Relaxed structures from a DFT study of SiI2CH2CHCH2 adsorbed on Co/Si-terminated CoSi(100)

They can include metastable forms and reference structures, such as a clean host or a free molecule. Learned potentials proposed many of the starting structures, and made any amorphous part.

A slab (C3Co48H5I2Si49), relaxed in rev-vdW-DF2 with the first 48 atoms held:
107
Lattice="12.4992 0 0 -3.1248 9.3744 0 0 0 25" pbc="T T F"
Co 0 2.219 6
Co 6.25 2.219 6
Co 3.125 5.344 6
Co 9.374 5.344 6
Co 0 8.469 6
Co 6.25 8.469 6
Si 0.983 0 6.055
Si 7.232 0 6.055
Si 4.107 3.125 6.055
Si 10.357 3.125 6.055
Si 0.983 6.25 6.055
Si 7.232 6.25 6.055
Si 4.687 0.58 6.874
Si 10.937 0.58 6.874
Co 2.468 1.562 6.929
Co 8.718 1.562 6.929
Si 1.562 3.704 6.874
Si 7.812 3.704 6.874
Co -0.657 4.687 6.929
Co 5.593 4.687 6.929
Si -1.562 6.829 6.874
Si 4.687 6.829 6.874
Co 2.468 7.812 6.929
Co 8.718 7.812 6.929
Co 4.687 2.468 8.21
Co 10.937 2.468 8.21
Co 1.562 5.593 8.21
Co 7.812 5.593 8.21
Co -1.562 8.718 8.21
Co 4.687 8.718 8.21
Si 0.58 1.562 8.264
Si 6.829 1.562 8.264
Si 3.704 4.687 8.264
Si 9.954 4.687 8.264
Si 0.58 7.812 8.264
Si 6.829 7.812 8.264
Co 5.344 0 9.139
Co 11.594 0 9.139
Si 3.125 0.983 9.084
Si 9.374 0.983 9.084
Co 2.219 3.125 9.139
Co 8.469 3.125 9.139
Si 0 4.107 9.084
Si 6.25 4.107 9.084
Co -0.906 6.25 9.139
Co 5.344 6.25 9.139
Si 3.125 7.232 9.084
Si 9.374 7.232 9.084
Co 0.01 2.225 10.435
Co 6.261 2.214 10.423
Co 3.138 5.334 10.42
Co 9.383 5.347 10.429
Co 0.016 8.46 10.421
Co 6.263 8.474 10.428
Si 0.993 0 10.484
Si 7.231 0.002 10.49
Si 4.114 3.117 10.493
Si 10.36 3.14 10.484
Si 0.982 6.252 10.489
Si 7.232 6.251 10.484
Si 4.697 0.558 11.306
Si 10.956 0.577 11.304
Co 2.509 1.524 11.303
Co 8.723 1.576 11.336
Si 1.588 3.687 11.289
Si 7.818 3.687 11.328
Co 5.607 4.66 11.301
Si -1.535 6.818 11.322
Si 4.686 6.809 11.296
Co 2.478 7.782 11.307
Co 8.714 7.819 11.317
Co -0.665 4.682 11.358
Co 4.758 2.492 12.624
Co 11.014 2.475 12.648
Co 1.61 5.603 12.59
Co 7.824 5.582 12.608
Co -1.522 8.706 12.597
Co 4.709 8.709 12.6
Si 0.65 1.496 12.83
Si 6.859 1.54 12.83
Si 9.933 4.72 12.798
Si 6.857 7.76 12.845
Si 3.728 4.675 12.856
Si 0.594 7.756 12.9
Si 9.404 0.826 13.385
Co 2.235 3.047 13.385
Si 0.158 4.018 13.428
Co 5.325 6.195 13.412
Si 9.409 7.206 13.424
Co 2.201 9.315 13.41
Si 3.229 0.923 13.473
Si 6.29 4.083 13.494
Si 3.195 7.181 13.471
Co 8.437 9.316 13.496
Co 8.595 2.991 13.635
Co -0.924 6.111 13.589
Si 10.538 2.904 14.813
C -1.534 5.622 15.613
C -0.504 6.579 15.557
H 9.938 5.986 15.74
H -0.743 7.634 15.71
H 0.516 6.287 15.822
I 7.41 3.337 15.938
I 11.366 0.669 16.028
C -1.353 4.206 16.092
H -0.295 3.983 16.316
H 10.567 4.036 17.018

A slab (C3Co48H5I2Si49), relaxed in rev-vdW-DF2 with the first 48 atoms held:
107
Lattice="12.4992 0 0 -3.1248 9.3744 0 0 0 25" pbc="T T F"
Co 0 2.219 6
Co 6.25 2.219 6
Co 3.125 5.344 6
Co 9.374 5.344 6
Co 0 8.469 6
Co 6.25 8.469 6
Si 0.983 0 6.055
Si 7.232 0 6.055
Si 4.107 3.125 6.055
Si 10.357 3.125 6.055
Si 0.983 6.25 6.055
Si 7.232 6.25 6.055
Si 4.687 0.58 6.874
Si 10.937 0.58 6.874
Co 2.468 1.562 6.929
Co 8.718 1.562 6.929
Si 1.562 3.704 6.874
Si 7.812 3.704 6.874
Co -0.657 4.687 6.929
Co 5.593 4.687 6.929
Si -1.562 6.829 6.874
Si 4.687 6.829 6.874
Co 2.468 7.812 6.929
Co 8.718 7.812 6.929
Co 4.687 2.468 8.21
Co 10.937 2.468 8.21
Co 1.562 5.593 8.21
Co 7.812 5.593 8.21
Co -1.562 8.718 8.21
Co 4.687 8.718 8.21
Si 0.58 1.562 8.264
Si 6.829 1.562 8.264
Si 3.704 4.687 8.264
Si 9.954 4.687 8.264
Si 0.58 7.812 8.264
Si 6.829 7.812 8.264
Co 5.344 0 9.139
Co 11.594 0 9.139
Si 3.125 0.983 9.084
Si 9.374 0.983 9.084
Co 2.219 3.125 9.139
Co 8.469 3.125 9.139
Si 0 4.107 9.084
Si 6.25 4.107 9.084
Co -0.906 6.25 9.139
Co 5.344 6.25 9.139
Si 3.125 7.232 9.084
Si 9.374 7.232 9.084
Co 0.01 2.227 10.427
Co 6.264 2.212 10.422
Co 3.136 5.338 10.434
Co 9.385 5.339 10.426
Co 0.005 8.469 10.426
Co 6.261 8.462 10.423
Si 0.981 0.005 10.482
Si 7.232 0.003 10.488
Si 4.116 3.129 10.489
Si 10.355 3.13 10.494
Si 7.236 6.244 10.494
Si 0.99 6.25 10.48
Si 4.716 0.576 11.303
Si 10.934 0.566 11.296
Co 8.728 1.536 11.314
Co 2.46 1.578 11.327
Si 1.586 3.698 11.31
Si 7.819 3.687 11.307
Co -0.645 4.703 11.34
Co 5.629 4.65 11.313
Si -1.564 6.815 11.325
Si 4.709 6.809 11.289
Co 2.473 7.785 11.336
Co 8.729 7.789 11.301
Co 4.723 2.478 12.604
Co 10.965 2.47 12.609
Co 7.882 5.623 12.627
Co -1.557 8.715 12.61
Co 4.731 8.732 12.591
Co 1.642 5.577 12.663
Si 0.548 7.829 12.73
Si 0.601 1.51 12.817
Si 9.987 4.673 12.83
Si 6.839 1.519 12.911
Si 3.761 4.611 12.874
Si 6.85 7.804 12.855
Si 3.19 0.932 13.414
Co 8.457 3.073 13.407
Si 0.033 3.964 13.401
Co 5.352 6.177 13.39
Si 3.277 7.155 13.436
Co 8.446 9.328 13.413
Si 9.447 0.934 13.471
Si 6.357 4.057 13.475
Si 9.408 7.218 13.494
Co 2.164 9.276 13.461
Co 2.172 3.028 13.612
Co -0.79 6.13 13.631
Si 1.131 6.024 14.812
C 2.608 2.422 15.556
C 1.555 3.37 15.626
H 2.38 1.385 15.832
H 3.623 2.741 15.811
H 0.553 2.963 15.817
I -1.953 6.445 15.948
I 1.906 8.376 15.951
C 1.753 4.778 16.12
H 2.824 5.004 16.261
H 1.238 4.942 17.082

A slab (C3Co48H5I2Si49), relaxed in rev-vdW-DF2 with the first 48 atoms held:
107
Lattice="12.4992 0 0 -3.1248 9.3744 0 0 0 25" pbc="T T F"
Co 0 2.219 6
Co 6.25 2.219 6
Co 3.125 5.344 6
Co 9.374 5.344 6
Co 0 8.469 6
Co 6.25 8.469 6
Si 0.983 0 6.055
Si 7.232 0 6.055
Si 4.107 3.125 6.055
Si 10.357 3.125 6.055
Si 0.983 6.25 6.055
Si 7.232 6.25 6.055
Si 4.687 0.58 6.874
Si 10.937 0.58 6.874
Co 2.468 1.562 6.929
Co 8.718 1.562 6.929
Si 1.562 3.704 6.874
Si 7.812 3.704 6.874
Co -0.657 4.687 6.929
Co 5.593 4.687 6.929
Si -1.562 6.829 6.874
Si 4.687 6.829 6.874
Co 2.468 7.812 6.929
Co 8.718 7.812 6.929
Co 4.687 2.468 8.21
Co 10.937 2.468 8.21
Co 1.562 5.593 8.21
Co 7.812 5.593 8.21
Co -1.562 8.718 8.21
Co 4.687 8.718 8.21
Si 0.58 1.562 8.264
Si 6.829 1.562 8.264
Si 3.704 4.687 8.264
Si 9.954 4.687 8.264
Si 0.58 7.812 8.264
Si 6.829 7.812 8.264
Co 5.344 0 9.139
Co 11.594 0 9.139
Si 3.125 0.983 9.084
Si 9.374 0.983 9.084
Co 2.219 3.125 9.139
Co 8.469 3.125 9.139
Si 0 4.107 9.084
Si 6.25 4.107 9.084
Co -0.906 6.25 9.139
Co 5.344 6.25 9.139
Si 3.125 7.232 9.084
Si 9.374 7.232 9.084
Co 0.01 2.22 10.421
Co 6.265 2.219 10.427
Co 3.148 5.343 10.41
Co 9.388 5.337 10.43
Co 0.006 8.475 10.433
Co 6.263 8.461 10.431
Si 0.983 0.002 10.506
Si 4.115 3.121 10.483
Si 10.362 3.116 10.504
Si 7.235 6.248 10.494
Si 0.984 6.265 10.462
Si 4.111 9.371 10.489
Si 4.679 0.566 11.318
Si 10.948 0.559 11.311
Co 8.743 1.524 11.316
Si 1.575 3.703 11.275
Si 7.833 3.687 11.299
Co -0.652 4.684 11.34
Co 5.622 4.675 11.323
Si -1.541 6.808 11.328
Si 4.71 6.817 11.323
Co 2.475 7.801 11.281
Co 8.729 7.778 11.31
Co 2.463 1.565 11.351
Co 1.603 5.627 12.544
Co 4.723 2.478 12.596
Co 11 2.471 12.633
Co 7.866 5.608 12.627
Co -1.52 8.702 12.627
Co 4.716 8.727 12.614
Si 6.849 1.526 12.837
Si 9.979 4.65 12.838
Si 3.714 4.661 12.75
Si 0.593 7.769 12.843
Si 0.642 1.513 12.921
Si 6.824 7.756 12.897
Co 8.467 3.053 13.402
Si 0.124 4.019 13.424
Si 3.177 7.204 13.412
Si 9.453 7.182 13.442
Co 2.178 9.32 13.437
Co 8.462 9.297 13.416
Si 9.474 0.917 13.47
Si 3.2 0.979 13.529
Co 2.24 3.114 13.48
Si 6.362 4.021 13.455
Co 5.294 6.106 13.512
Co -0.872 6.09 13.616
Si 2.329 4.034 15.478
C -0.305 5.302 15.572
C -1.18 6.43 15.586
H 1.54 6.411 15.704
H -0.78 4.344 15.834
H 10.288 6.276 15.919
H -0.766 7.408 15.854
C 1.132 5.443 16.036
I 4.673 5.434 16.003
H 1.143 5.448 17.141
I 2.319 2.447 17.438

A slab (C3Co48H5I2Si49), relaxed in rev-vdW-DF2 with the first 48 atoms held:
107
Lattice="12.4992 0 0 -3.1248 9.3744 0 0 0 25" pbc="T T F"
Co 0 2.219 6
Co 6.25 2.219 6
Co 3.125 5.344 6
Co 9.374 5.344 6
Co 0 8.469 6
Co 6.25 8.469 6
Si 0.983 0 6.055
Si 7.232 0 6.055
Si 4.107 3.125 6.055
Si 10.357 3.125 6.055
Si 0.983 6.25 6.055
Si 7.232 6.25 6.055
Si 4.687 0.58 6.874
Si 10.937 0.58 6.874
Co 2.468 1.562 6.929
Co 8.718 1.562 6.929
Si 1.562 3.704 6.874
Si 7.812 3.704 6.874
Co -0.657 4.687 6.929
Co 5.593 4.687 6.929
Si -1.562 6.829 6.874
Si 4.687 6.829 6.874
Co 2.468 7.812 6.929
Co 8.718 7.812 6.929
Co 4.687 2.468 8.21
Co 10.937 2.468 8.21
Co 1.562 5.593 8.21
Co 7.812 5.593 8.21
Co -1.562 8.718 8.21
Co 4.687 8.718 8.21
Si 0.58 1.562 8.264
Si 6.829 1.562 8.264
Si 3.704 4.687 8.264
Si 9.954 4.687 8.264
Si 0.58 7.812 8.264
Si 6.829 7.812 8.264
Co 5.344 0 9.139
Co 11.594 0 9.139
Si 3.125 0.983 9.084
Si 9.374 0.983 9.084
Co 2.219 3.125 9.139
Co 8.469 3.125 9.139
Si 0 4.107 9.084
Si 6.25 4.107 9.084
Co -0.906 6.25 9.139
Co 5.344 6.25 9.139
Si 3.125 7.232 9.084
Si 9.374 7.232 9.084
Co 0.009 2.216 10.432
Co 6.262 2.212 10.426
Co 3.136 5.337 10.419
Co 9.38 5.347 10.427
Co 0.017 8.46 10.418
Co 6.26 8.48 10.427
Si 0.991 0.002 10.488
Si 7.23 0.005 10.494
Si 4.112 3.118 10.494
Si 10.363 3.127 10.482
Si 0.982 6.25 10.488
Si 7.231 6.259 10.484
Si 4.694 0.559 11.307
Si 10.959 0.578 11.316
Co 2.507 1.524 11.305
Si 1.585 3.685 11.287
Si 7.81 3.691 11.322
Co -0.65 4.659 11.34
Co 5.603 4.662 11.297
Si -1.531 6.821 11.306
Si 4.684 6.813 11.293
Co 2.476 7.782 11.312
Co 8.707 7.834 11.332
Co 8.731 1.575 11.351
Co 4.757 2.495 12.626
Co 1.606 5.604 12.593
Co 7.82 5.597 12.606
Co -1.514 8.718 12.597
Co 4.711 8.712 12.604
Co 11.012 2.459 12.666
Si 9.922 4.705 12.734
Si 6.861 1.542 12.831
Si 6.858 7.772 12.842
Si 0.647 1.494 12.853
Si 3.728 4.679 12.861
Si 0.59 7.763 12.908
Si 9.4 0.828 13.421
Co 2.23 3.053 13.385
Si 0.154 4.023 13.445
Co 5.326 6.202 13.402
Si 9.433 7.193 13.416
Co 2.207 9.317 13.407
Si 3.227 0.931 13.474
Si 6.286 4.094 13.484
Co -0.962 6.144 13.472
Si 3.199 7.177 13.467
Co 8.566 3.018 13.615
Co 8.457 9.323 13.596
Si 10.47 2.833 14.819
C 8.583 8.553 15.548
C 11.923 0.577 15.573
H 0.465 0.918 15.616
H 9.433 7.901 15.788
I 7.421 3.358 15.939
I -1.197 5.216 15.941
H 7.617 8.151 15.87
C 10.934 1.55 16.161
H 10.001 1.044 16.464
H 11.352 2.053 17.048

A slab (C3Co48H5I2Si49), relaxed in rev-vdW-DF2 with the first 48 atoms held:
107
Lattice="12.4992 0 0 -3.1248 9.3744 0 0 0 25" pbc="T T F"
Co 0 2.219 6
Co 6.25 2.219 6
Co 3.125 5.344 6
Co 9.374 5.344 6
Co 0 8.469 6
Co 6.25 8.469 6
Si 0.983 0 6.055
Si 7.232 0 6.055
Si 4.107 3.125 6.055
Si 10.357 3.125 6.055
Si 0.983 6.25 6.055
Si 7.232 6.25 6.055
Si 4.687 0.58 6.874
Si 10.937 0.58 6.874
Co 2.468 1.562 6.929
Co 8.718 1.562 6.929
Si 1.562 3.704 6.874
Si 7.812 3.704 6.874
Co -0.657 4.687 6.929
Co 5.593 4.687 6.929
Si -1.562 6.829 6.874
Si 4.687 6.829 6.874
Co 2.468 7.812 6.929
Co 8.718 7.812 6.929
Co 4.687 2.468 8.21
Co 10.937 2.468 8.21
Co 1.562 5.593 8.21
Co 7.812 5.593 8.21
Co -1.562 8.718 8.21
Co 4.687 8.718 8.21
Si 0.58 1.562 8.264
Si 6.829 1.562 8.264
Si 3.704 4.687 8.264
Si 9.954 4.687 8.264
Si 0.58 7.812 8.264
Si 6.829 7.812 8.264
Co 5.344 0 9.139
Co 11.594 0 9.139
Si 3.125 0.983 9.084
Si 9.374 0.983 9.084
Co 2.219 3.125 9.139
Co 8.469 3.125 9.139
Si 0 4.107 9.084
Si 6.25 4.107 9.084
Co -0.906 6.25 9.139
Co 5.344 6.25 9.139
Si 3.125 7.232 9.084
Si 9.374 7.232 9.084
Co 0.015 2.212 10.422
Co 6.26 2.227 10.427
Co 3.135 5.339 10.426
Co 9.386 5.338 10.434
Co 0.012 8.463 10.423
Co 6.254 8.469 10.426
Si 0.983 0.003 10.488
Si 7.231 0.005 10.482
Si 4.105 3.131 10.494
Si 10.365 3.129 10.489
Si 0.987 6.244 10.494
Si 7.24 6.25 10.48
Si 4.685 0.566 11.296
Si 10.966 0.576 11.303
Co 2.478 1.536 11.313
Co 8.71 1.577 11.327
Si 1.57 3.687 11.307
Si 7.836 3.698 11.31
Co -0.621 4.65 11.313
Co 5.604 4.703 11.34
Si -1.54 6.809 11.289
Si 4.685 6.815 11.325
Co 2.48 7.789 11.301
Co 8.723 7.785 11.336
Co 4.715 2.47 12.61
Co 10.973 2.478 12.604
Co 1.632 5.623 12.626
Co -1.519 8.732 12.591
Co 4.692 8.714 12.611
Co 7.892 5.575 12.663
Si 6.797 7.828 12.731
Si 6.85 1.51 12.818
Si 3.738 4.673 12.831
Si 0.59 1.519 12.911
Si 10.011 4.612 12.876
Si 0.6 7.804 12.855
Si 9.441 0.931 13.414
Co 2.208 3.073 13.408
Si 6.284 3.963 13.401
Co -0.897 6.177 13.39
Si 9.526 7.156 13.437
Co 2.196 9.329 13.414
Si 3.198 0.934 13.471
Si 0.108 4.057 13.475
Si 3.158 7.218 13.494
Co 8.414 9.275 13.461
Co 8.422 3.027 13.612
Co 5.46 6.129 13.633
Si 7.38 6.023 14.812
C 8.859 2.42 15.555
C 7.806 3.369 15.623
H 8.63 1.384 15.833
H 9.875 2.739 15.811
H 6.804 2.962 15.813
I 4.291 6.44 15.948
I 8.154 8.374 15.953
C 8.002 4.777 16.119
H 9.072 5.006 16.261
H 7.486 4.94 17.081
